Relaxed structures from a DFT study of interstitial Cl in In4AsP3 (P-43m)

They can include metastable forms and reference structures, such as a clean host or a free molecule. Learned potentials proposed many of the starting structures, and made any amorphous part.

A periodic cell (As6ClIn24P18, charge -1), relaxed in HSE06:
49
Lattice="-5.9341 -5.9341 5.9341 -5.9341 5.9341 5.9341 -5.9341 0 -11.8683" pbc="T T T"
In -7.446 -1.507 -10.341
In -7.489 1.504 -7.475
P -8.905 -2.958 -6.056
As -5.894 0.047 -5.987
P -8.916 2.965 -5.968
As -11.851 -0.019 -5.92
In -10.398 -4.461 -4.471
In -7.389 -1.454 -4.468
In -10.362 1.554 -4.433
P -11.992 -2.959 -2.988
Cl -8.897 -2.961 -2.972
P -8.901 0.126 -2.969
P -11.882 2.965 -2.969
P -2.95 -0.009 -2.95
In -10.413 -1.458 -1.471
In -4.372 -1.519 -1.482
In -13.391 1.5 -1.548
In -7.434 1.55 -1.509
In -10.352 4.378 -1.503
As -11.903 0.046 0.046
As -5.948 -0.021 -0.019
P -8.882 2.964 0.024
P -8.894 -2.961 0.112
In -10.34 -4.433 1.542
In -13.381 -1.557 1.496
In -7.44 -1.505 1.548
In -10.309 1.507 1.535
In -4.449 1.501 1.461
In -7.441 4.414 1.534
P -2.998 0.007 2.926
P -11.852 -2.969 2.963
P -5.934 -2.97 2.964
P -14.834 -0.124 2.963
P -8.87 0.008 3.003
P -5.932 2.94 2.964
P -11.741 2.977 2.981
In -7.436 -4.425 4.413
In -10.356 -1.506 4.402
In -4.429 -1.505 4.38
In -4.426 4.417 4.395
In -13.334 1.469 4.46
In -7.415 1.5 4.466
P -8.919 -2.979 5.893
As -5.963 5.89 5.895
As -11.838 -0.045 5.97
P -8.882 2.953 5.969
In -7.494 -1.517 7.411
In -10.364 1.509 7.451
P -8.916 -0.009 8.877

A periodic cell (As6ClIn24P18, charge -3), relaxed in HSE06:
49
Lattice="-5.9341 -5.9341 5.9341 -5.9341 5.9341 5.9341 -5.9341 0 -11.8683" pbc="T T T"
In -7.509 1.506 -7.524
P -8.716 -2.657 -6.112
As -5.842 0.101 -6.034
P -8.913 2.937 -5.985
As -11.908 0.01 -5.889
As -11.925 -5.803 -5.783
In -7.343 -1.332 -4.49
In -10.349 1.562 -4.445
In -9.59 -3.815 -3.827
P -12.008 -2.995 -3.068
P -3.001 -0.045 -2.994
P -8.87 0.071 -3.005
P -5.89 2.917 -2.98
P -11.881 3.002 -3.024
In -10.222 -1.692 -1.705
In -4.462 -1.546 -1.533
In -13.3 1.508 -1.499
In -7.465 1.547 -1.507
In -10.347 4.329 -1.477
In -7.418 -4.429 -1.433
As -11.669 -0.108 -0.106
As -5.959 -0.007 -0.017
P -8.83 -2.942 0.068
P -8.915 2.905 0.086
Cl -14.91 0.256 0.231
In -1.566 -1.475 1.425
In -10.3 -4.414 1.491
In -13.305 -1.534 1.453
In -10.375 1.428 1.529
In -4.451 1.53 1.472
In -7.446 4.403 1.516
In -7.409 -1.496 1.576
P -3.044 -0.001 2.905
P -11.898 2.957 2.929
P -5.976 -2.999 3.041
P -8.902 -0.016 3.022
P -5.953 2.948 2.976
P -14.645 -0.225 3.222
In -10.409 -1.514 4.429
In -4.478 -1.447 4.418
In -7.496 -4.543 4.474
In -7.456 1.512 4.462
In -4.56 4.518 4.513
P -8.953 -2.973 5.877
P -8.974 2.934 5.937
As -11.841 -0.008 5.995
In -7.555 -1.509 7.43
In -10.376 1.502 7.505
P -8.931 0.011 8.899

A periodic cell (As6ClIn24P18, charge +1), relaxed in DD-RSH-CAM:
49
Lattice="-5.9341 -5.9341 5.9341 -5.9341 5.9341 5.9341 -5.9341 0 -11.8683" pbc="T T T"
In -7.502 1.479 -7.468
In -10.345 -1.427 -7.378
P -9.074 2.928 -6.087
As -11.858 -5.882 -5.932
P -8.897 -2.954 -5.94
As -5.963 0.024 -5.934
In -10.329 -4.409 -4.415
In -7.456 -1.505 -4.436
In -10.427 1.538 -4.424
In -13.295 -1.507 -4.336
P -6.417 2.533 -3.427
P -5.929 -2.915 -2.968
P -9.079 -0.13 -3.03
P -2.932 0.013 -2.972
P -14.786 0.055 -2.964
P -11.886 3.012 -2.964
P -11.87 -3.033 -2.926
In -7.389 -4.411 -1.532
In -10.433 -1.576 -1.458
In -4.416 -1.47 -1.515
In -7.682 1.291 -1.526
In -13.339 1.534 -1.482
In -10.38 4.461 -1.522
P -8.852 -2.943 -0.004
As -11.865 -0.003 0.04
As -5.935 0.054 -0.046
P -8.922 2.97 -0.044
In -13.607 -1.499 1.264
In -10.257 -4.461 1.445
In -7.441 4.45 1.435
In -7.384 -1.479 1.494
In -1.496 -1.462 1.49
In -10.38 1.56 1.525
In -4.449 1.556 1.494
P -3.006 0.006 2.923
P -8.784 0.128 2.919
P -5.92 3.058 2.898
P -5.922 -2.855 3.041
P -14.81 -0.003 2.963
Cl -11.983 -1.911 3.973
In -7.407 -4.392 4.405
In -7.356 1.638 4.401
In -9.813 -0.966 4.911
As -5.985 0.04 5.944
P -8.874 3.023 5.916
P -8.802 -2.964 6.008
As -11.819 0.22 6.111
In -10.278 1.698 7.579
In -10.408 -1.404 10.281

A periodic cell (As6ClIn24P18, net moment 1 μB), relaxed in DD-RSH-CAM:
49
Lattice="-5.9341 -5.9341 5.9341 -5.9341 5.9341 5.9341 -5.9341 0 -11.8683" pbc="T T T"
In -7.484 1.471 -7.47
In -10.366 -1.435 -7.371
P -9.044 2.924 -6.077
As -11.841 -5.912 -5.946
P -8.905 -2.958 -5.94
As -5.951 0.012 -5.935
In -10.338 -4.42 -4.424
In -13.329 -1.541 -4.378
In -7.458 -1.509 -4.436
In -10.421 1.524 -4.439
P -6.355 2.58 -3.368
P -5.934 -2.926 -2.976
P -9.055 -0.11 -3.02
P -2.947 -0.001 -2.962
P -14.795 0.05 -2.99
P -11.893 3.003 -2.983
P -11.867 -3.028 -2.938
In -7.431 -4.398 -1.542
In -10.444 -1.557 -1.468
In -4.428 -1.477 -1.507
In -7.651 1.326 -1.519
In -13.365 1.534 -1.505
In -10.385 4.452 -1.539
P -8.928 2.982 -0.052
P -8.876 -2.927 -0.014
As -11.893 0.008 0.021
As -5.946 0.036 -0.037
In -13.572 -1.516 1.3
In -10.253 -4.46 1.449
In -7.456 4.451 1.443
In -7.413 -1.47 1.504
In -1.514 -1.466 1.473
In -4.433 1.521 1.49
In -10.381 1.554 1.498
P -14.819 -0.01 2.95
P -3.004 -0.014 2.946
P -8.827 0.121 2.877
P -5.907 3.05 2.884
P -5.944 -2.863 3.045
Cl -11.822 -1.874 4.016
In -7.419 -4.414 4.422
In -7.381 1.613 4.351
In -9.626 -0.738 5.143
As -6 0.043 5.937
P -8.882 3.006 5.906
P -8.835 -3.015 5.99
As -11.918 0.232 6.101
In -10.323 1.676 7.551
In -10.383 -1.425 10.269

A periodic cell (As6ClIn24P18, charge -1), relaxed in DD-RSH-CAM:
49
Lattice="-5.9341 -5.9341 5.9341 -5.9341 5.9341 5.9341 -5.9341 0 -11.8683" pbc="T T T"
In -7.447 -1.507 -10.337
In -7.485 1.507 -7.475
P -8.903 -2.959 -6.043
As -5.892 0.046 -5.987
P -8.917 2.964 -5.967
As -11.845 -0.022 -5.917
In -10.395 -4.46 -4.468
In -7.39 -1.456 -4.466
In -10.36 1.551 -4.429
P -11.982 -2.96 -2.988
Cl -8.898 -2.96 -2.972
P -8.901 0.114 -2.97
P -11.881 2.963 -2.968
P -2.953 -0.01 -2.946
In -10.411 -1.459 -1.473
In -4.377 -1.522 -1.484
In -13.395 1.502 -1.546
In -7.439 1.549 -1.513
In -10.348 4.38 -1.507
As -11.907 0.045 0.046
As -5.954 -0.021 -0.022
P -8.883 2.963 0.024
P -8.897 -2.959 0.101
In -10.337 -4.432 1.54
In -13.385 -1.556 1.5
In -7.443 -1.509 1.544
In -10.313 1.507 1.534
In -4.451 1.5 1.463
In -7.443 4.417 1.533
P -2.998 0.01 2.93
P -11.851 -2.971 2.962
P -5.933 -2.968 2.964
P -14.833 -0.113 2.963
P -8.868 0.009 2.998
P -5.934 2.942 2.964
P -11.752 2.974 2.98
In -7.437 -4.423 4.413
In -10.353 -1.506 4.399
In -4.423 -1.509 4.383
In -13.338 1.473 4.46
In -7.414 1.498 4.466
P -8.92 -2.98 5.895
As -5.964 5.891 5.897
As -11.837 -0.043 5.966
P -8.879 2.954 5.966
In -7.49 -1.52 7.413
In -10.363 1.513 7.449
P -8.915 -0.008 8.875
In -10.358 -1.517 10.329

A periodic cell (As6ClIn24P18, charge -3), relaxed in DD-RSH-CAM:
49
Lattice="-5.9341 -5.9341 5.9341 -5.9341 5.9341 5.9341 -5.9341 0 -11.8683" pbc="T T T"
In -7.51 1.503 -7.528
P -8.717 -2.662 -6.111
As -5.84 0.103 -6.036
P -8.913 2.939 -5.991
As -11.907 0.012 -5.884
As -11.909 -5.781 -5.758
In -7.346 -1.33 -4.488
In -10.347 1.568 -4.443
In -9.6 -3.831 -3.843
P -12.005 -3.005 -3.078
P -2.999 -0.046 -2.992
P -8.874 0.073 -3.003
P -5.893 2.919 -2.983
P -11.888 3.003 -3.026
In -10.223 -1.698 -1.71
In -4.463 -1.547 -1.535
In -13.298 1.503 -1.499
In -7.469 1.552 -1.507
In -10.35 4.326 -1.479
In -7.424 -4.425 -1.434
As -11.662 -0.112 -0.11
As -5.958 -0.005 -0.02
P -8.831 -2.935 0.071
P -8.918 2.907 0.089
Cl -14.901 0.251 0.226
In -13.304 -1.535 1.447
In -1.564 -1.47 1.422
In -10.297 -4.412 1.492
In -10.376 1.427 1.531
In -4.448 1.532 1.473
In -7.444 4.403 1.517
In -7.406 -1.493 1.581
P -3.047 -0.006 2.906
P -11.902 2.956 2.926
P -5.978 -3.005 3.045
P -8.901 -0.015 3.025
P -5.947 2.951 2.98
P -14.649 -0.224 3.216
In -10.411 -1.513 4.427
In -4.483 -1.45 4.421
In -7.492 -4.55 4.48
In -7.454 1.514 4.462
In -4.566 4.526 4.521
P -8.952 -2.974 5.873
P -8.974 2.934 5.938
As -11.842 -0.004 5.994
In -7.556 -1.512 7.428
In -10.374 1.502 7.508
P -8.931 0.007 8.903

A periodic cell (As6ClIn24P18, atomic moments summing to 0.5 μB), relaxed in r2SCAN+rVV10:
49
Lattice="-5.9341 -5.9341 5.9341 -5.9341 5.9341 5.9341 -5.9341 0 -11.8683" pbc="T T T"
P -8.89 -0.026 -8.887
In -7.435 1.505 -7.43
P -9.272 -3.389 -6.356
As -11.818 -0.035 -5.958
As -5.715 0.21 -5.997
Cl -7.807 -1.919 -5.881
P -8.88 2.967 -5.934
As -11.857 5.899 -5.934
In -10.34 1.519 -4.445
In -13.347 4.41 -4.391
In -10.394 -4.501 -4.33
In -6.667 -0.763 -3.698
P -11.876 -2.961 -2.98
P -2.956 -0.015 -2.946
P -8.939 0.095 -2.904
P -11.86 2.939 -2.949
In -13.361 1.29 -1.706
In -10.364 -1.489 -1.53
In -10.347 4.413 -1.489
In -4.345 -1.563 -1.437
In -7.447 1.579 -1.447
P -8.83 -2.884 -0.069
As -11.865 0.011 -0.011
As -5.866 0.035 -0.021
P -8.903 3.006 0.062
In -7.421 -1.435 1.432
In -10.201 -4.292 1.531
In -13.347 -1.508 1.489
In -10.348 1.5 1.514
In -4.385 1.512 1.517
In -7.423 4.444 1.544
P -6.031 -3.04 2.819
P -11.861 -2.96 2.948
P -14.799 -0.036 2.976
P -8.883 -0.014 2.954
P -5.931 2.942 2.965
P -11.782 2.893 3.059
In -4.595 -1.541 4.232
In -7.425 -4.465 4.417
In -10.358 -1.515 4.396
In -13.359 1.482 4.437
In -7.415 1.469 4.421
In -4.428 4.374 4.427
P -8.901 -3.01 5.876
As -11.86 -0.042 5.927
P -8.819 2.921 5.982
In -7.413 -1.588 7.332
In -10.349 1.465 7.399
P -8.937 -0.162 8.771
